Relaxed structures: P63/mmc WS2(0001) on 6H SiC(0001)B

4 cells of WS2(0001) on 4 of SiC(0001)B, with [2-1-10] along [11-20]; the film is strained by −2.9% and −2.9% in the plane and +2.1% along its normal. The learned potential PET-MAD placed the film on the substrate, for up to three pairs of terminations. DFT then relaxed up to 6 Å on each side of the interface, with the rest of the substrate held and the rest of the film rigid, and the same atoms of each slab alone.

The strained slab of P63/mmc WS2(0001) alone (32 S and 16 W atoms), relaxed in r2SCAN+rVV10:
48
Lattice="6.1485 0 0 -3.0743 5.3248 0 0 0 35.84" pbc="T T F"
S 3.045 0.001 6.786
S 6.119 0.001 6.786
S 1.507 2.663 6.786
S 4.582 2.663 6.786
W -0.03 1.776 8.382
W 3.045 1.776 8.382
W -1.567 4.438 8.382
W 1.508 4.438 8.382
S 3.045 0.001 9.977
S 6.119 0.001 9.977
S 1.508 2.663 9.977
S 4.582 2.663 9.977
S 1.511 0.893 13.135
S 4.585 0.893 13.135
S -0.026 3.555 13.135
S 3.048 3.555 13.135
W -0.026 1.78 14.729
W 3.048 1.78 14.729
W -1.563 4.442 14.729
W 1.511 4.442 14.729
S 1.511 0.893 16.322
S 4.585 0.893 16.322
S -0.026 3.555 16.322
S 3.048 3.555 16.322
S -0.026 1.78 19.472
S 3.048 1.78 19.472
S -1.563 4.442 19.472
S 1.511 4.442 19.472
W 1.511 0.893 21.065
W 4.585 0.893 21.065
W -0.026 3.555 21.065
W 3.048 3.555 21.065
S -0.026 1.78 22.659
S 3.048 1.78 22.659
S -1.563 4.442 22.659
S 1.511 4.442 22.659
S 1.503 0.886 25.721
S 4.578 0.886 25.721
S -0.034 3.549 25.721
S 3.041 3.549 25.721
W -0.035 1.773 27.315
W 3.04 1.773 27.315
W -1.572 4.436 27.315
W 1.503 4.436 27.315
S 1.505 0.886 28.909
S 4.579 0.886 28.909
S -0.032 3.549 28.909
S 3.042 3.549 28.909

The interface (36 C, 32 S, 36 Si and 16 W atoms), relaxed in r2SCAN+rVV10:
120
Lattice="6.1485 0 0 -3.0743 5.3248 0 0 0 60.48" pbc="T T F"
Si 1.538 0.93 7.478
Si 0.037 3.525 7.478
Si 3.036 3.524 7.477
C -1.538 4.434 7.725
C 0.026 1.786 7.763
C 3.053 1.784 7.76
C 1.537 4.404 7.762
Si -0.006 1.771 9.645
Si 3.081 1.769 9.644
Si 1.538 4.443 9.644
Si -1.538 4.436 9.736
C 3.078 0 10.278
C 6.144 0.002 10.278
C 1.538 2.662 10.297
C 4.61 2.658 10.278
Si 0 0 12.183
Si 3.074 0 12.183
Si -1.537 2.662 12.183
Si 1.537 2.662 12.183
C 0 1.775 12.814
C 3.074 1.775 12.814
C -1.537 4.437 12.814
C 1.537 4.437 12.814
Si 0 1.775 14.699
Si 3.074 1.775 14.699
Si -1.537 4.437 14.699
Si 1.537 4.437 14.699
C 1.537 0.887 15.325
C 4.611 0.887 15.325
C 0 3.55 15.325
C 3.074 3.55 15.325
Si 1.537 0.887 17.211
Si 4.611 0.887 17.211
Si 0 3.55 17.211
Si 3.074 3.55 17.211
C 0 0 17.835
C 3.074 0 17.835
C -1.537 2.662 17.835
C 1.537 2.662 17.835
Si 0 0 19.726
Si 3.074 0 19.726
Si -1.537 2.662 19.726
Si 1.537 2.662 19.726
C 1.537 0.887 20.357
C 4.611 0.887 20.357
C 0 3.55 20.357
C 3.074 3.55 20.357
Si 1.537 0.887 22.242
Si 4.611 0.887 22.242
Si 0 3.55 22.242
Si 3.074 3.55 22.242
C 0 1.775 22.868
C 3.074 1.775 22.868
C -1.537 4.437 22.868
C 1.537 4.437 22.868
Si 1.537 4.437 24.729
Si -0.01 1.78 24.77
Si 3.084 1.78 24.77
Si -1.538 4.426 24.77
C 0 0 25.332
C 3.074 0 25.332
C 1.537 2.662 25.332
C -1.538 2.663 25.506
Si 1.537 2.762 27.198
Si 0.087 5.275 27.198
Si 2.987 5.275 27.198
Si -1.537 2.662 27.532
C 1.537 4.437 27.832
C 0.097 1.719 27.927
C 2.977 1.719 27.927
C -1.537 4.55 27.927
Si 1.537 0.887 28.789
S 4.613 0.889 31.027
S -0.001 3.546 31.027
S 3.079 3.547 31.027
S 1.539 0.886 31.088
W -1.535 2.661 32.642
W 1.538 2.683 32.638
W 0.021 5.312 32.638
W 3.057 5.313 32.638
S 1.539 0.886 34.222
S 4.613 0.885 34.245
S 0.002 3.548 34.245
S 3.076 3.549 34.244
S -0.004 1.78 37.484
S 3.07 1.78 37.484
S -1.541 4.442 37.484
S 1.533 4.442 37.484
W 3.07 0.005 39.078
W 6.144 0.005 39.078
W 1.533 2.668 39.078
W 4.607 2.668 39.078
S -0.004 1.78 40.671
S 3.07 1.78 40.671
S -1.541 4.442 40.671
S 1.533 4.442 40.671
S 3.07 0.005 43.821
S 6.144 0.005 43.821
S 1.533 2.668 43.821
S 4.607 2.668 43.821
W -0.004 1.78 45.415
W 3.07 1.78 45.415
W -1.541 4.442 45.415
W 1.533 4.442 45.415
S 3.07 0.005 47.008
S 6.144 0.005 47.008
S 1.533 2.668 47.008
S 4.607 2.668 47.008
S -0.012 1.774 50.07
S 3.062 1.774 50.07
S -1.549 4.436 50.07
S 1.525 4.436 50.07
W 1.524 2.661 51.664
W 4.599 2.661 51.664
W -0.013 5.323 51.664
W 3.061 5.323 51.664
S -0.01 1.774 53.258
S 3.064 1.774 53.258
S -1.548 4.436 53.258
S 1.527 4.436 53.258

The interface (36 C, 32 S, 36 Si and 16 W atoms), relaxed in r2SCAN+rVV10:
120
Lattice="6.1485 0 0 -3.0743 5.3248 0 0 0 60.48" pbc="T T F"
C -1.537 4.437 7.208
Si 4.612 0.888 7.847
Si 1.535 0.819 8.096
Si -0.059 3.586 8.099
Si 3.133 3.585 8.098
C -0.014 1.767 8.557
C 3.088 1.767 8.553
C 1.537 4.454 8.556
C -1.537 4.438 8.914
Si -0.007 1.772 10.529
Si 3.079 1.77 10.527
Si 1.537 4.445 10.527
Si -1.538 4.436 10.695
C 1.536 2.662 11.13
C 3.091 0.009 11.179
C 6.13 0.011 11.18
C 4.609 2.641 11.181
Si 0 0 13.073
Si 3.074 0 13.073
Si -1.537 2.662 13.073
Si 1.537 2.662 13.073
C 0 1.775 13.704
C 3.074 1.775 13.704
C -1.537 4.437 13.704
C 1.537 4.437 13.704
Si 0 1.775 15.589
Si 3.074 1.775 15.589
Si -1.537 4.437 15.589
Si 1.537 4.437 15.589
C 1.537 0.887 16.215
C 4.611 0.887 16.215
C 0 3.55 16.215
C 3.074 3.55 16.215
Si 1.537 0.887 18.101
Si 4.611 0.887 18.101
Si 0 3.55 18.101
Si 3.074 3.55 18.101
C 0 0 18.725
C 3.074 0 18.725
C -1.537 2.662 18.725
C 1.537 2.662 18.725
Si 0 0 20.616
Si 3.074 0 20.616
Si -1.537 2.662 20.616
Si 1.537 2.662 20.616
C 1.537 0.887 21.247
C 4.611 0.887 21.247
C 0 3.55 21.247
C 3.074 3.55 21.247
Si 1.537 0.887 23.132
Si 4.611 0.887 23.132
Si 0 3.55 23.132
Si 3.074 3.55 23.132
C 0.002 1.774 23.749
C 3.073 1.774 23.748
C -1.537 4.439 23.748
C 1.537 4.437 23.74
Si 1.537 4.439 25.631
Si -0.007 1.78 25.656
Si 3.081 1.78 25.655
Si -1.537 4.43 25.655
C -1.538 2.664 26.223
C 1.537 2.679 26.243
C 0.013 5.319 26.241
C 3.061 5.319 26.242
Si 0.072 0.039 28.159
Si 3 0.045 28.154
Si 1.542 2.585 28.16
Si -1.534 2.664 28.188
C -0.01 1.783 28.637
C 3.092 1.784 28.643
C -1.534 4.422 28.643
S 1.533 0.902 31.385
S 4.608 0.901 31.389
S -0.002 3.565 31.389
S 3.069 3.565 31.388
W -0.001 0.016 32.983
W 3.068 0.016 32.982
W -1.541 2.677 32.977
W 1.534 2.674 32.983
S 1.533 0.902 34.584
S 4.608 0.903 34.579
S -0.005 3.564 34.579
S 3.072 3.564 34.579
S -0.004 1.793 37.831
S 3.07 1.793 37.831
S -1.541 4.455 37.831
S 1.533 4.455 37.831
W -0.004 0.018 39.424
W 3.071 0.018 39.424
W -1.541 2.68 39.424
W 1.533 2.68 39.424
S -0.004 1.793 41.018
S 3.07 1.793 41.018
S -1.541 4.455 41.018
S 1.533 4.455 41.018
S -0.004 0.018 44.167
S 3.071 0.018 44.167
S -1.541 2.68 44.167
S 1.533 2.68 44.167
W -0.004 1.793 45.761
W 3.07 1.793 45.761
W -1.541 4.455 45.761
W 1.533 4.455 45.761
S -0.004 0.018 47.355
S 3.071 0.018 47.355
S -1.541 2.68 47.355
S 1.533 2.68 47.355
S -0.012 1.787 50.417
S 3.063 1.787 50.417
S -1.549 4.449 50.417
S 1.525 4.449 50.417
W 3.062 0.011 52.011
W 6.136 0.011 52.011
W 1.525 2.674 52.011
W 4.599 2.674 52.011
S -0.01 1.787 53.605
S 3.064 1.787 53.605
S -1.547 4.449 53.605
S 1.527 4.449 53.605
